Relaxed structures from a DFT study of one Cs atom on free-standing pristine monolayer GaS

They can include metastable forms and reference structures, such as a clean host or a free molecule. Learned potentials proposed many of the starting structures, and made any amorphous part.

A slab (CsGa32S32, net moment 1 μB), relaxed in r2SCAN+rVV10:
65
Lattice="14.3082 0 0 -7.1541 12.3913 0 0 0 19" pbc="T T F"
Ga 5.364 11.359 5.877
S 12.518 1.197 6.669
S 3.433 10.244 6.669
S 7.295 10.244 6.669
S 5.364 1.039 6.84
S 3.581 4.128 6.84
S 7.147 4.128 6.84
S -1.79 7.228 6.843
S 1.786 1.032 6.892
S 8.942 1.032 6.892
S 0.006 4.132 6.885
S 10.722 4.132 6.885
S 1.79 7.221 6.885
S 5.364 7.23 6.892
S 8.938 7.221 6.885
S -3.573 10.333 6.885
S -0.007 10.333 6.885
Ga -0.013 2.061 7.947
Ga 3.592 2.075 7.935
Ga 7.136 2.075 7.935
Ga 10.741 2.061 7.947
Ga 5.364 5.144 7.935
Ga -1.79 5.176 7.94
Ga 1.803 5.154 7.937
Ga 8.925 5.154 7.937
Ga -3.568 8.255 7.94
Ga -0.012 8.255 7.94
Ga 3.573 8.273 7.947
Ga 7.155 8.273 7.947
Ga -5.377 11.351 7.947
Ga -1.79 11.378 7.937
Ga 1.797 11.351 7.947
Cs 5.364 11.359 9.285
Ga -0.056 2.061 10.431
Ga 3.584 2.07 10.373
Ga 7.144 2.07 10.374
Ga 10.784 2.061 10.431
Ga -1.79 5.177 10.376
Ga 1.801 5.155 10.358
Ga 5.364 5.154 10.374
Ga 8.927 5.155 10.358
Ga -3.567 8.254 10.376
Ga -0.013 8.254 10.376
Ga 3.552 8.31 10.431
Ga 7.176 8.31 10.431
Ga -5.398 11.314 10.431
Ga 1.818 11.314 10.431
Ga -1.79 11.375 10.358
S 1.787 1.033 11.421
S 8.941 1.033 11.421
S 0.016 4.155 11.424
S 10.712 4.155 11.424
S 1.775 7.201 11.424
S 5.364 7.229 11.421
S 8.953 7.201 11.424
S -3.549 10.33 11.424
S -0.031 10.33 11.424
S 5.364 1.037 11.453
S 3.579 4.129 11.453
S 7.149 4.129 11.453
S -1.79 7.228 11.465
S 12.518 1.222 11.659
S 3.411 10.232 11.659
S 7.316 10.232 11.659
Ga 5.364 11.359 13.123

A slab (CsGa32S32, net moment 1 μB), relaxed in r2SCAN+rVV10:
65
Lattice="14.3082 0 0 -7.1541 12.3913 0 0 0 19" pbc="T T F"
Cs 8.521 9.517 5.878
Ga 5.35 11.347 7.096
S 12.492 1.15 8.345
S 3.445 10.261 8.346
S 8.912 1.03 8.426
S 1.78 0.988 8.469
S 5.341 1.019 8.473
S -0.002 4.126 8.465
S 3.563 4.118 8.467
S 7.137 4.128 8.473
S 10.692 4.146 8.462
S -1.818 7.225 8.478
S 1.774 7.202 8.465
S 5.382 7.227 8.469
S 8.923 7.231 8.525
S -3.607 10.311 8.525
S -0.05 10.322 8.462
S 7.059 10.361 8.83
Ga -0.054 2.018 9.495
Ga 7.146 2.05 9.53
Ga 10.734 2.027 9.483
Ga 3.553 2.056 9.547
Ga -1.803 5.139 9.528
Ga 1.768 5.155 9.542
Ga 5.344 5.158 9.547
Ga -0.004 8.256 9.528
Ga 3.574 8.301 9.495
Ga 1.806 11.345 9.484
Ga 8.929 5.135 9.565
Ga -3.579 8.242 9.605
Ga 7.118 8.239 9.649
Ga -5.382 11.371 9.649
Ga -1.789 11.355 9.565
Ga -0.013 2.042 11.941
Ga 10.725 2.043 11.925
Ga 3.573 8.254 11.941
Ga 1.788 11.345 11.925
Ga 5.371 11.335 11.925
Ga 7.149 2.048 11.969
Ga 3.555 2.052 11.988
Ga -1.797 5.144 11.966
Ga 1.778 5.149 11.972
Ga 8.937 5.15 12.003
Ga 5.349 5.159 11.989
Ga -3.584 8.245 12.046
Ga -0.005 8.248 11.966
Ga -1.797 11.34 12.002
Ga 7.154 8.211 12.068
Ga -5.34 11.354 12.068
S 5.357 1.025 13.047
S 8.94 1.014 13.017
S 12.508 1.031 13.019
S -0.011 4.107 13.028
S 7.139 4.112 13.047
S 10.727 4.098 13.032
S 1.786 7.219 13.027
S 0.009 10.316 13.032
S 3.555 10.307 13.02
S 1.77 1.047 13.085
S 3.565 4.117 13.052
S -1.778 7.202 13.059
S 5.326 7.207 13.085
S 8.954 7.189 13.122
S -3.555 10.305 13.122
S 7.162 10.301 13.075

A slab (CsGa32S32, net moment 1 μB), relaxed in r2SCAN+rVV10:
65
Lattice="14.3082 0 0 -7.1541 12.3913 0 0 0 19" pbc="T T F"
S 7.142 10.316 5.849
S 1.788 1.034 5.86
S 5.364 1.022 5.871
S 8.928 1.029 5.886
S 12.504 1.029 5.852
S -0.005 4.143 5.858
S 3.565 4.137 5.869
S 7.149 4.129 5.885
S 10.719 4.134 5.876
S -1.798 7.225 5.895
S 1.779 7.223 5.888
S 5.353 7.222 5.887
S 8.939 7.217 5.878
S -3.569 10.316 5.858
S -0.01 10.322 5.886
S 3.56 10.317 5.863
Ga -0.016 2.076 6.898
Ga 3.591 2.077 6.932
Ga 10.728 2.07 6.935
Ga 1.781 5.158 6.947
Ga 7.157 8.259 6.936
Ga -5.366 11.34 6.897
Ga -1.797 11.356 6.947
Ga 5.353 11.351 6.896
Ga 7.13 2.072 6.96
Ga -1.794 5.146 6.952
Ga 5.357 5.142 6.959
Ga 8.934 5.158 6.954
Ga -3.596 8.267 6.954
Ga -0.001 8.262 6.961
Ga 3.563 8.263 6.953
Ga 1.781 11.348 6.952
Ga -0.02 2.1 9.318
Ga -5.347 11.322 9.319
Ga 5.335 11.34 9.334
Ga 3.636 2.103 9.356
Ga 7.129 2.076 9.389
Ga 10.696 2.091 9.363
Ga -1.798 5.148 9.385
Ga 5.36 5.138 9.39
Ga 1.785 5.161 9.394
Ga 8.931 5.157 9.4
Ga 7.159 8.223 9.365
Ga -3.595 8.262 9.385
Ga 0.001 8.264 9.391
Ga 3.562 8.259 9.386
Ga 1.778 11.348 9.385
Ga -1.792 11.358 9.394
S 1.783 1.029 10.391
S 12.511 1.028 10.407
S 7.145 10.324 10.414
S 5.357 1.025 10.479
S 8.936 1.03 10.466
S -0.006 4.115 10.467
S 3.565 4.129 10.482
S 7.149 4.129 10.481
S 10.723 4.126 10.476
S -1.798 7.223 10.466
S 1.782 7.224 10.473
S 5.359 7.226 10.467
S 8.935 7.224 10.475
S -3.592 10.329 10.467
S -0.008 10.326 10.474
S 3.58 10.329 10.466
Cs 0.021 0.03 13.151

A slab (CsGa32S32, net moment 1 μB), relaxed in r2SCAN+rVV10:
65
Lattice="14.3082 0 0 -7.1541 12.3913 0 0 0 19" pbc="T T F"
Cs 5.845 11.612 5.927
Ga 1.808 9.276 6.643
S 3.508 10.259 8.278
S 5.426 1.046 8.447
S 9.021 1.053 8.449
S 0.064 4.142 8.448
S 3.642 4.137 8.447
S 10.797 4.168 8.448
S 5.447 7.244 8.45
S 9.032 7.228 8.447
S -3.512 10.335 8.448
S 1.832 1.031 8.453
S 7.228 4.146 8.467
S -1.708 7.248 8.47
S 1.854 7.237 8.539
S 0.063 10.339 8.537
S 12.564 1.004 8.646
S 7.171 10.341 8.65
Ga 0.021 2.052 9.538
Ga 3.618 2.062 9.52
Ga 7.227 2.073 9.526
Ga 10.832 2.097 9.537
Ga 1.841 5.106 9.543
Ga -1.721 5.165 9.535
Ga 5.433 5.181 9.527
Ga 9.03 5.188 9.54
Ga -3.518 8.278 9.536
Ga 3.708 8.333 9.534
Ga 7.256 8.293 9.537
Ga -5.344 11.343 9.54
Ga -1.79 11.393 9.543
Ga 1.94 11.395 9.534
Ga 0.033 8.254 9.611
Ga 5.453 11.381 11.894
Ga 0.097 2.101 11.966
Ga 3.635 2.072 11.964
Ga 7.234 2.075 11.963
Ga 10.795 2.113 11.964
Ga -1.713 5.176 11.984
Ga 1.861 5.178 11.983
Ga 5.438 5.187 11.964
Ga 9.033 5.189 11.98
Ga -3.505 8.279 11.984
Ga 0.07 8.274 12.03
Ga 3.682 8.315 11.976
Ga 7.252 8.251 11.964
Ga -5.263 11.384 11.967
Ga -1.716 11.373 11.983
Ga 1.911 11.381 11.976
S 5.438 1.053 13.03
S 9.017 1.052 13.045
S 12.598 1.071 13.005
S 3.655 4.143 13.031
S 7.228 4.146 13.024
S 5.444 7.243 13.045
S 1.891 7.252 13.029
S 7.25 10.333 13.005
S 0.095 10.362 13.028
S 1.869 1.053 13.065
S 0.081 4.163 13.064
S 10.809 4.161 13.073
S -1.719 7.241 13.069
S 9.032 7.239 13.073
S -3.484 10.338 13.065
S 3.66 10.347 13.073
